Relaxed surfaces of ZrVW (Imma)

Miller indices refer to the conventional cell with roughly a = 5.3 Å, b = 5.3 Å, c = 7.5 Å. A slab's termination, or an adsorbate's site, needn't be the most stable one. Unless it was free, the lattice is the bulk crystal's, which may come from another functional.

A (011) slab with H added as an adsorbate (1 H, 8 V, 8 W and 8 Zr atoms), relaxed in RPBE with the first 15 atoms held:
25
Lattice="5.3347 0 0 0.0167 9.2303 0 0 0 23.7387" pbc="T T F"
V 4.763 8.852 6.549
Zr 2.575 1.551 6.986
Zr 5.325 6.021 6.959
W 5.278 1.5 8.428
W 2.656 6.116 8.393
W 1.286 8.435 8.385
V 1.306 3.844 8.517
W 3.965 3.822 8.451
V 3.968 8.415 8.53
Zr 2.616 1.55 10.077
Zr 5.334 6.105 10.08
V 0.006 3.082 10.648
V 2.625 7.654 10.591
Zr 2.631 4.632 11.158
Zr 5.349 9.187 11.161
V 4.017 2.303 12.75
V 1.303 6.899 12.723
W 5.304 4.614 12.819
W 4.003 6.917 12.791
W 2.706 9.226 12.787
W 1.357 2.283 12.852
Zr 0.036 0.003 14.261
Zr 2.683 4.607 14.325
V 3.112 1.933 14.77
H 2.93 3.349 15.956

A (011) slab with H added as an adsorbate (1 H, 8 V, 8 W and 8 Zr atoms), relaxed in RPBE with the first 15 atoms held:
25
Lattice="5.3347 0 0 0.0167 9.2303 0 0 0 23.7387" pbc="T T F"
V 4.763 8.852 6.549
Zr 2.575 1.551 6.986
Zr 5.325 6.021 6.959
W 5.278 1.5 8.428
W 2.656 6.116 8.393
W 1.286 8.435 8.385
V 1.306 3.844 8.517
W 3.965 3.822 8.451
V 3.968 8.415 8.53
Zr 2.616 1.55 10.077
Zr 5.334 6.105 10.08
V 0.006 3.082 10.648
V 2.625 7.654 10.591
Zr 2.631 4.632 11.158
Zr 5.349 9.187 11.161
W 1.331 2.3 12.777
V 3.983 2.307 12.776
W 5.308 4.585 12.819
V 1.348 6.847 12.787
W 2.695 9.211 12.801
W 4.003 6.87 12.851
H 0.029 7.193 14.158
Zr 0.06 0.039 14.261
Zr 2.63 4.636 14.267
V 2.897 1.634 14.72

A (011) slab with H added as an adsorbate (1 H, 8 V, 8 W and 8 Zr atoms), relaxed in RPBE with the first 15 atoms held:
25
Lattice="5.3347 0 0 0.0167 9.2303 0 0 0 23.7387" pbc="T T F"
V 4.763 8.852 6.549
Zr 2.575 1.551 6.986
Zr 5.325 6.021 6.959
W 5.278 1.5 8.428
W 2.656 6.116 8.393
W 1.286 8.435 8.385
V 1.306 3.844 8.517
W 3.965 3.822 8.451
V 3.968 8.415 8.53
Zr 2.616 1.55 10.077
Zr 5.334 6.105 10.08
V 0.006 3.082 10.648
V 2.625 7.654 10.591
Zr 2.631 4.632 11.158
Zr 5.349 9.187 11.161
V 3.984 2.315 12.749
V 1.348 6.896 12.714
W 1.329 2.299 12.808
W 4.026 6.926 12.844
W 2.698 9.211 12.778
W 5.335 4.624 12.853
Zr 0.09 9.218 14.246
Zr 2.589 4.622 14.297
H 4.42 5.645 14.266
V 3.105 1.8 14.696

A (011) slab (8 V, 8 W and 8 Zr atoms), relaxed in RPBE with the first 15 atoms held:
24
Lattice="5.3347 0 0 0.0167 9.2303 0 0 0 23.7387" pbc="T T F"
V 4.763 8.852 6.549
Zr 2.575 1.551 6.986
Zr 5.325 6.021 6.959
W 5.278 1.5 8.428
W 2.656 6.116 8.393
W 1.286 8.435 8.385
V 1.306 3.844 8.517
W 3.965 3.822 8.451
V 3.968 8.415 8.53
Zr 2.616 1.55 10.077
Zr 5.334 6.105 10.08
V 0.006 3.082 10.648
V 2.625 7.654 10.591
Zr 2.631 4.632 11.158
Zr 5.349 9.187 11.161
V 3.999 2.319 12.725
V 1.326 6.891 12.724
W 2.672 0.003 12.808
W 1.344 2.301 12.849
W 5.311 4.617 12.844
W 4.002 6.91 12.788
Zr 2.643 4.711 14.28
Zr 0.056 9.179 14.252
V 3.165 1.85 14.695
